Relaxed surfaces of Mn3Fe3Cu2 (Pmmm)

Miller indices refer to the conventional cell with roughly a = 3.6 Å, b = 3.6 Å, c = 7.5 Å. A slab's termination, or an adsorbate's site, needn't be the most stable one. Unless it was free, the lattice is the bulk crystal's, which may come from another functional.

A (112) slab (10 Cu, 15 Fe and 15 Mn atoms, net moment 52.1 μB), relaxed in RPBE:
40
Lattice="5.1369 0 0 -0.1475 9.1365 0 0 0 22.8525" pbc="T T F"
Mn 1.373 0.766 7.049
Cu 3.941 0.817 7.125
Cu 1.253 5.358 7.148
Mn 3.829 5.403 7.132
Mn 2.552 7.648 7.147
Fe -0.015 7.651 7.162
Fe -0.012 3.049 7.27
Fe 2.557 3.069 7.306
Mn 3.828 8.483 9.227
Fe 0.082 1.686 9.315
Fe 2.651 1.676 9.308
Cu 3.892 3.987 9.341
Fe 2.577 6.245 9.264
Mn -0.002 6.252 9.276
Cu 1.258 8.535 9.27
Mn 1.315 4.025 9.358
Mn 1.323 7.034 11.347
Fe 0.147 0.24 11.426
Fe 2.716 0.24 11.426
Fe 0.074 4.808 11.426
Mn 2.642 4.808 11.426
Cu 3.887 7.082 11.396
Cu 1.398 2.534 11.457
Mn 3.961 2.582 11.505
Cu 1.392 5.629 13.511
Mn 3.969 5.591 13.495
Fe 0.065 7.93 13.538
Fe 2.633 7.94 13.544
Mn 1.456 1.133 13.625
Cu 4.026 1.081 13.582
Mn 0.149 3.364 13.576
Fe 2.708 3.37 13.588
Fe 2.727 6.546 15.546
Fe 0.159 6.567 15.582
Fe 0.163 1.965 15.691
Mn 2.732 1.968 15.705
Mn 1.455 4.213 15.721
Cu 4.031 4.258 15.704
Cu 1.344 8.799 15.727
Mn 3.911 8.849 15.804

A (112) slab with H added as an adsorbate (20 Cu, 30 Fe, 1 H and 30 Mn atoms, net moment 103.9 μB), relaxed in RPBE with the first 48 atoms held:
81
Lattice="-10.2737 0 0 -4.9894 -9.1365 0 0 0 22.8525" pbc="T T F"
Mn -13.89 -8.37 5.799
Mn -8.753 -8.37 5.799
Cu -11.322 -8.32 5.875
Cu -6.185 -8.32 5.875
Cu -8.873 -3.779 5.898
Cu -3.736 -3.779 5.898
Mn -11.434 -3.733 5.882
Mn -6.297 -3.733 5.882
Fe -10.141 -1.485 5.912
Mn -7.574 -1.489 5.897
Fe -5.004 -1.485 5.912
Mn -2.437 -1.489 5.897
Fe -10.138 -6.088 6.02
Fe -5.001 -6.088 6.02
Fe -12.706 -6.067 6.056
Fe -7.569 -6.067 6.056
Mn -10.128 -2.884 8.026
Fe -7.55 -2.891 8.014
Mn -4.991 -2.884 8.026
Fe -2.413 -2.891 8.014
Mn -6.298 -0.654 7.977
Mn -1.161 -0.654 7.977
Cu -8.868 -0.602 8.02
Cu -3.731 -0.602 8.02
Fe -12.612 -7.46 8.058
Fe -10.044 -7.451 8.065
Fe -7.475 -7.46 8.058
Fe -4.907 -7.451 8.065
Cu -11.371 -5.15 8.091
Mn -8.811 -5.111 8.108
Cu -6.234 -5.15 8.091
Mn -3.674 -5.111 8.108
Cu -11.377 -2.055 10.146
Mn -8.803 -2.102 10.097
Cu -6.24 -2.055 10.146
Mn -3.666 -2.102 10.097
Fe -15.116 -8.897 10.176
Fe -12.547 -8.897 10.176
Fe -9.979 -8.897 10.176
Fe -7.41 -8.897 10.176
Cu -13.865 -6.603 10.207
Cu -8.728 -6.603 10.207
Mn -12.621 -4.329 10.176
Fe -10.053 -4.329 10.176
Mn -7.484 -4.329 10.176
Fe -4.916 -4.329 10.176
Mn -11.302 -6.555 10.255
Mn -6.165 -6.555 10.255
Mn -11.296 -3.54 12.248
Cu -11.237 -8.053 12.333
Cu -6.101 -8.053 12.33
Fe -12.561 -5.765 12.34
Mn -9.977 -5.772 12.322
Fe -7.419 -5.766 12.333
Mn -4.835 -5.772 12.327
Cu -8.735 -3.506 12.261
Mn -6.153 -3.54 12.253
Cu -3.596 -3.504 12.255
Fe -10.065 -1.206 12.291
Fe -7.491 -1.197 12.297
Fe -4.927 -1.209 12.301
Fe -2.354 -1.197 12.3
Mn -13.807 -8.004 12.376
Mn -8.671 -8.005 12.376
Fe -9.975 -2.563 14.333
Fe -7.393 -2.584 14.291
Fe -2.289 -2.589 14.326
Fe -9.967 -7.166 14.442
Fe -4.823 -7.158 14.439
Cu -11.225 -4.877 14.445
Cu -6.1 -4.882 14.446
Fe -4.806 -2.575 14.375
Mn -12.537 -7.151 14.453
Mn -7.395 -7.16 14.452
Mn -8.669 -4.918 14.468
Mn -3.526 -4.904 14.469
Cu -8.784 -0.332 14.476
Cu -3.647 -0.316 14.477
Mn -1.08 -0.282 14.542
Mn -6.214 -0.285 14.553
H -3.509 -3.294 15.412

A (112) slab with H added as an adsorbate (20 Cu, 30 Fe, 1 H and 30 Mn atoms, net moment 103.6 μB), relaxed in RPBE with the first 48 atoms held:
81
Lattice="-10.2737 0 0 -4.9894 -9.1365 0 0 0 22.8525" pbc="T T F"
Mn -13.89 -8.37 5.799
Mn -8.753 -8.37 5.799
Cu -11.322 -8.32 5.875
Cu -6.185 -8.32 5.875
Cu -8.873 -3.779 5.898
Cu -3.736 -3.779 5.898
Mn -11.434 -3.733 5.882
Mn -6.297 -3.733 5.882
Fe -10.141 -1.485 5.912
Mn -7.574 -1.489 5.897
Fe -5.004 -1.485 5.912
Mn -2.437 -1.489 5.897
Fe -10.138 -6.088 6.02
Fe -5.001 -6.088 6.02
Fe -12.706 -6.067 6.056
Fe -7.569 -6.067 6.056
Mn -10.128 -2.884 8.026
Fe -7.55 -2.891 8.014
Mn -4.991 -2.884 8.026
Fe -2.413 -2.891 8.014
Mn -6.298 -0.654 7.977
Mn -1.161 -0.654 7.977
Cu -8.868 -0.602 8.02
Cu -3.731 -0.602 8.02
Fe -12.612 -7.46 8.058
Fe -10.044 -7.451 8.065
Fe -7.475 -7.46 8.058
Fe -4.907 -7.451 8.065
Cu -11.371 -5.15 8.091
Mn -8.811 -5.111 8.108
Cu -6.234 -5.15 8.091
Mn -3.674 -5.111 8.108
Cu -11.377 -2.055 10.146
Mn -8.803 -2.102 10.097
Cu -6.24 -2.055 10.146
Mn -3.666 -2.102 10.097
Fe -15.116 -8.897 10.176
Fe -12.547 -8.897 10.176
Fe -9.979 -8.897 10.176
Fe -7.41 -8.897 10.176
Cu -13.865 -6.603 10.207
Cu -8.728 -6.603 10.207
Mn -12.621 -4.329 10.176
Fe -10.053 -4.329 10.176
Mn -7.484 -4.329 10.176
Fe -4.916 -4.329 10.176
Mn -11.302 -6.555 10.255
Mn -6.165 -6.555 10.255
Mn -11.3 -3.549 12.243
Mn -6.162 -3.544 12.243
Cu -11.239 -8.055 12.333
Cu -6.103 -8.059 12.339
Fe -12.557 -5.767 12.335
Mn -9.976 -5.774 12.324
Fe -7.42 -5.766 12.333
Mn -4.84 -5.777 12.327
Cu -8.744 -3.502 12.271
Cu -3.596 -3.505 12.264
Fe -10.066 -1.21 12.289
Fe -7.499 -1.193 12.291
Fe -4.926 -1.206 12.287
Fe -2.367 -1.194 12.284
Mn -13.813 -8.005 12.378
Mn -8.671 -8.001 12.378
Fe -7.412 -2.585 14.285
Fe -4.813 -2.568 14.321
Fe -2.247 -2.585 14.304
Fe -9.958 -7.172 14.438
Fe -4.836 -7.176 14.446
Cu -11.233 -4.89 14.447
Fe -9.988 -2.567 14.369
Mn -12.538 -7.169 14.451
Mn -7.391 -7.167 14.454
Mn -8.672 -4.918 14.462
Cu -6.092 -4.871 14.451
Mn -3.528 -4.916 14.458
Cu -8.783 -0.333 14.474
Cu -3.651 -0.33 14.47
Mn -1.083 -0.281 14.542
Mn -6.22 -0.291 14.557
H -1.05 -1.916 15.415

A (112) slab with H added as an adsorbate (20 Cu, 30 Fe, 1 H and 30 Mn atoms, net moment 103.8 μB), relaxed in RPBE with the first 48 atoms held:
81
Lattice="-10.2737 0 0 -4.9894 -9.1365 0 0 0 22.8525" pbc="T T F"
Mn -13.89 -8.37 5.799
Mn -8.753 -8.37 5.799
Cu -11.322 -8.32 5.875
Cu -6.185 -8.32 5.875
Cu -8.873 -3.779 5.898
Cu -3.736 -3.779 5.898
Mn -11.434 -3.733 5.882
Mn -6.297 -3.733 5.882
Fe -10.141 -1.485 5.912
Mn -7.574 -1.489 5.897
Fe -5.004 -1.485 5.912
Mn -2.437 -1.489 5.897
Fe -10.138 -6.088 6.02
Fe -5.001 -6.088 6.02
Fe -12.706 -6.067 6.056
Fe -7.569 -6.067 6.056
Mn -10.128 -2.884 8.026
Fe -7.55 -2.891 8.014
Mn -4.991 -2.884 8.026
Fe -2.413 -2.891 8.014
Mn -6.298 -0.654 7.977
Mn -1.161 -0.654 7.977
Cu -8.868 -0.602 8.02
Cu -3.731 -0.602 8.02
Fe -12.612 -7.46 8.058
Fe -10.044 -7.451 8.065
Fe -7.475 -7.46 8.058
Fe -4.907 -7.451 8.065
Cu -11.371 -5.15 8.091
Mn -8.811 -5.111 8.108
Cu -6.234 -5.15 8.091
Mn -3.674 -5.111 8.108
Cu -11.377 -2.055 10.146
Mn -8.803 -2.102 10.097
Cu -6.24 -2.055 10.146
Mn -3.666 -2.102 10.097
Fe -15.116 -8.897 10.176
Fe -12.547 -8.897 10.176
Fe -9.979 -8.897 10.176
Fe -7.41 -8.897 10.176
Cu -13.865 -6.603 10.207
Cu -8.728 -6.603 10.207
Mn -12.621 -4.329 10.176
Fe -10.053 -4.329 10.176
Mn -7.484 -4.329 10.176
Fe -4.916 -4.329 10.176
Mn -11.302 -6.555 10.255
Mn -6.165 -6.555 10.255
Mn -6.158 -3.55 12.244
Mn -11.295 -3.548 12.244
Cu -11.239 -8.057 12.331
Cu -6.105 -8.053 12.326
Fe -12.552 -5.769 12.338
Mn -9.971 -5.775 12.325
Fe -7.419 -5.768 12.343
Mn -4.83 -5.781 12.338
Cu -8.736 -3.506 12.26
Cu -3.598 -3.511 12.259
Fe -10.069 -1.209 12.292
Fe -7.494 -1.197 12.292
Fe -4.925 -1.206 12.284
Fe -2.355 -1.201 12.3
Mn -13.812 -8.006 12.371
Mn -8.669 -8.002 12.381
Fe -9.979 -2.574 14.336
Fe -7.397 -2.593 14.289
Fe -4.823 -2.57 14.321
Fe -2.252 -2.595 14.294
Mn -12.55 -7.174 14.446
Fe -9.97 -7.176 14.435
Cu -6.095 -4.875 14.442
Mn -7.39 -7.171 14.484
Fe -4.828 -7.211 14.468
Cu -11.234 -4.886 14.453
Mn -8.674 -4.925 14.466
Mn -3.531 -4.922 14.473
Cu -8.771 -0.352 14.466
Cu -3.652 -0.344 14.464
Mn -1.071 -0.284 14.545
Mn -6.216 -0.288 14.557
H -5.988 -7.875 15.581

A (112) slab (20 Cu, 30 Fe and 30 Mn atoms, net moment 104 μB), relaxed in RPBE with the first 48 atoms held:
80
Lattice="-10.2737 0 0 -4.9894 -9.1365 0 0 0 22.8525" pbc="T T F"
Mn -13.89 -8.37 5.799
Mn -8.753 -8.37 5.799
Cu -11.322 -8.32 5.875
Cu -6.185 -8.32 5.875
Cu -8.873 -3.779 5.898
Cu -3.736 -3.779 5.898
Mn -11.434 -3.733 5.882
Mn -6.297 -3.733 5.882
Fe -10.141 -1.485 5.912
Mn -7.574 -1.489 5.897
Fe -5.004 -1.485 5.912
Mn -2.437 -1.489 5.897
Fe -10.138 -6.088 6.02
Fe -5.001 -6.088 6.02
Fe -12.706 -6.067 6.056
Fe -7.569 -6.067 6.056
Mn -10.128 -2.884 8.026
Fe -7.55 -2.891 8.014
Mn -4.991 -2.884 8.026
Fe -2.413 -2.891 8.014
Mn -6.298 -0.654 7.977
Mn -1.161 -0.654 7.977
Cu -8.868 -0.602 8.02
Cu -3.731 -0.602 8.02
Fe -12.612 -7.46 8.058
Fe -10.044 -7.451 8.065
Fe -7.475 -7.46 8.058
Fe -4.907 -7.451 8.065
Cu -11.371 -5.15 8.091
Mn -8.811 -5.111 8.108
Cu -6.234 -5.15 8.091
Mn -3.674 -5.111 8.108
Cu -11.377 -2.055 10.146
Mn -8.803 -2.102 10.097
Cu -6.24 -2.055 10.146
Mn -3.666 -2.102 10.097
Fe -15.116 -8.897 10.176
Fe -12.547 -8.897 10.176
Fe -9.979 -8.897 10.176
Fe -7.41 -8.897 10.176
Cu -13.865 -6.603 10.207
Cu -8.728 -6.603 10.207
Mn -12.621 -4.329 10.176
Fe -10.053 -4.329 10.176
Mn -7.484 -4.329 10.176
Fe -4.916 -4.329 10.176
Mn -11.302 -6.555 10.255
Mn -6.165 -6.555 10.255
Mn -11.296 -3.546 12.244
Mn -6.16 -3.546 12.244
Cu -11.239 -8.055 12.333
Cu -6.102 -8.055 12.333
Fe -12.558 -5.767 12.337
Mn -9.978 -5.773 12.324
Fe -7.421 -5.768 12.337
Mn -4.841 -5.773 12.325
Cu -8.736 -3.508 12.261
Cu -3.6 -3.507 12.261
Fe -10.063 -1.206 12.289
Fe -7.496 -1.197 12.295
Fe -4.927 -1.206 12.289
Fe -2.359 -1.196 12.295
Mn -13.809 -8.003 12.375
Mn -8.672 -8.004 12.375
Fe -9.972 -2.57 14.332
Fe -7.404 -2.591 14.294
Fe -4.837 -2.571 14.331
Fe -2.263 -2.591 14.293
Fe -9.968 -7.174 14.441
Fe -4.831 -7.171 14.44
Mn -12.537 -7.169 14.455
Mn -7.4 -7.17 14.456
Cu -11.235 -4.881 14.451
Mn -8.675 -4.926 14.468
Cu -6.099 -4.88 14.451
Mn -3.538 -4.923 14.467
Cu -8.789 -0.337 14.477
Cu -3.651 -0.339 14.477
Mn -6.221 -0.286 14.557
Mn -1.084 -0.286 14.556
